Relaxed structures from a DFT study of Cl substituting for Al at the Σ5 (210)[001] symmetric tilt grain boundary in CsCl-type NiAl

They can include metastable forms and reference structures, such as a clean host or a free molecule. Learned potentials proposed many of the starting structures, and made any amorphous part.

A bicrystal and its third vector (Al87ClNi88), relaxed in r2SCAN:
176
Lattice="5.7275 6.4036 0.0052 -5.7275 6.4036 0.0052 0 0.0233 28.8907" pbc="T T T"
Al -2.149 4.38 0.741
Al 0.713 4.38 0.746
Al 3.578 4.381 0.737
Al 0.714 10.784 0.742
Ni -3.583 6.161 1.599
Ni -0.718 6.162 1.6
Ni 2.148 6.161 1.604
Ni 5.01 6.159 1.601
Al 0.713 1.706 1.885
Al -2.15 8.108 1.886
Al 0.715 8.108 1.886
Al 3.579 8.109 1.885
Ni -0.718 3.598 2.631
Ni 2.148 3.598 2.635
Ni -0.718 10 2.633
Ni 2.145 10.001 2.635
Al -2.15 5.523 3.381
Al 0.715 5.523 3.386
Al 3.578 5.522 3.38
Al 0.714 11.926 3.386
Ni -0.718 1.101 3.914
Ni -3.584 7.503 3.924
Ni -0.718 7.502 3.92
Ni 2.148 7.503 3.919
Al -2.15 2.976 4.571
Al 0.714 2.976 4.576
Al -2.149 9.377 4.576
Al 0.713 9.377 4.575
Ni -3.585 4.871 5.257
Ni -0.718 4.872 5.256
Ni 2.15 4.871 5.262
Ni -0.718 11.274 5.259
Al -5.015 6.815 5.873
Al -2.152 6.815 5.867
Al 0.716 6.815 5.867
Al 3.579 6.815 5.868
Ni -0.718 2.317 6.477
Ni -3.581 8.721 6.487
Ni -0.718 8.715 6.482
Ni 2.146 8.721 6.482
Al -2.151 4.253 7.162
Al 0.716 4.253 7.168
Al 3.58 4.251 7.166
Al 0.712 10.654 7.171
Ni -3.587 6.193 7.797
Ni -0.718 6.193 7.794
Ni 2.151 6.193 7.802
Ni 5.01 6.192 7.801
Al 0.709 1.712 8.429
Al -2.151 8.113 8.431
Al 0.716 8.113 8.431
Al 3.583 8.116 8.429
Ni 2.143 3.646 9.088
Ni -0.718 3.654 9.075
Ni -0.718 10.045 9.09
Ni 2.149 10.049 9.088
Al 3.584 5.548 9.732
Al -2.152 5.556 9.721
Al 0.717 5.556 9.726
Al 0.708 11.952 9.738
Ni -0.718 1.062 10.373
Ni -3.602 7.472 10.363
Ni -0.718 7.467 10.364
Ni 2.166 7.472 10.358
Al -2.143 2.999 10.968
Al 0.708 2.999 10.973
Al -2.15 9.394 10.974
Al 0.715 9.394 10.974
Ni -3.578 4.891 11.663
Ni -0.718 4.907 11.668
Ni 2.143 4.891 11.668
Ni -0.718 11.282 11.703
Al -5.015 6.825 12.322
Al -2.172 6.83 12.26
Al 0.737 6.83 12.26
Al 3.58 6.825 12.317
Ni -0.718 2.339 12.812
Ni -3.584 8.757 12.827
Ni -0.718 8.787 12.808
Ni 2.148 8.757 12.822
Al -2.149 4.171 13.648
Al 3.527 4.221 13.65
Al 0.713 4.171 13.653
Al 0.765 10.624 13.655
Ni -0.718 6.014 14.068
Ni -3.554 6.127 14.085
Ni 2.119 6.127 14.09
Ni 5.01 6.055 14.113
Cl -0.718 8.062 14.949
Al -0.718 2.012 15.18
Al -3.644 8.469 15.19
Al 2.209 8.469 15.185
Ni -5.003 6.664 16.064
Ni -2.146 6.68 16.07
Ni 0.71 6.68 16.07
Ni 3.567 6.664 16.059
Al -3.578 4.724 16.318
Al -0.718 4.685 16.327
Al 2.143 4.724 16.323
Al -0.718 11.118 16.373
Ni -2.142 2.819 17.094
Ni 0.707 2.819 17.099
Ni -2.227 9.249 17.182
Ni 0.792 9.249 17.182
Al -0.718 0.89 17.838
Al -3.588 7.301 17.859
Al -0.718 7.332 17.899
Al 2.153 7.301 17.854
Ni -2.132 5.335 18.349
Ni 0.696 5.335 18.354
Ni 3.564 5.336 18.39
Ni 0.728 11.74 18.395
Al -0.718 3.45 19.038
Al -0.718 9.86 19.035
Al 2.119 3.461 19.056
Al 2.173 9.865 19.056
Ni 0.708 1.545 19.731
Ni 3.585 7.949 19.731
Ni -2.166 7.972 19.745
Ni 0.731 7.972 19.745
Al -3.572 6.011 20.33
Al -0.718 6.018 20.33
Al 2.136 6.011 20.335
Al 5.01 6.006 20.33
Ni 3.57 4.106 20.941
Ni 0.722 10.51 20.946
Ni -2.136 4.107 20.96
Ni 0.7 4.107 20.965
Al -0.718 2.167 21.639
Al -0.718 8.579 21.639
Al 2.156 8.576 21.646
Al -3.591 8.576 21.652
Ni -5.014 6.625 22.275
Ni -2.15 6.638 22.274
Ni 0.714 6.638 22.274
Ni 3.578 6.625 22.27
Al -3.579 4.712 22.896
Al -0.718 4.716 22.903
Al 2.143 4.712 22.901
Al -0.718 11.112 22.897
Ni -2.146 2.773 23.562
Ni 0.711 2.773 23.567
Ni -2.152 9.178 23.556
Ni 0.717 9.178 23.556
Al -0.718 0.866 24.197
Al -3.584 7.273 24.208
Al -0.718 7.276 24.203
Al 2.148 7.273 24.203
Ni -2.151 5.365 24.838
Ni 0.715 5.365 24.843
Ni 3.58 5.357 24.832
Ni 0.713 11.761 24.838
Al -0.718 3.433 25.436
Al 2.147 3.43 25.437
Al -0.718 9.83 25.433
Al 2.145 9.833 25.437
Ni 0.714 1.543 26.147
Ni 3.578 7.947 26.147
Ni -2.15 7.941 26.15
Ni 0.714 7.941 26.15
Al -3.586 6.001 26.766
Al -0.718 6.001 26.769
Al 2.151 6.001 26.771
Al 5.01 6 26.764
Ni -2.153 4.079 27.271
Ni 0.718 4.079 27.276
Ni 3.582 4.072 27.268
Ni 0.711 10.475 27.273
Al -0.718 2.263 28.135
Al -3.581 8.662 28.146
Al -0.718 8.658 28.144
Al 2.146 8.662 28.141
Ni -2.153 6.749 28.544
Ni 0.717 6.749 28.544
Ni -5.017 6.755 28.549
Ni 3.581 6.755 28.544
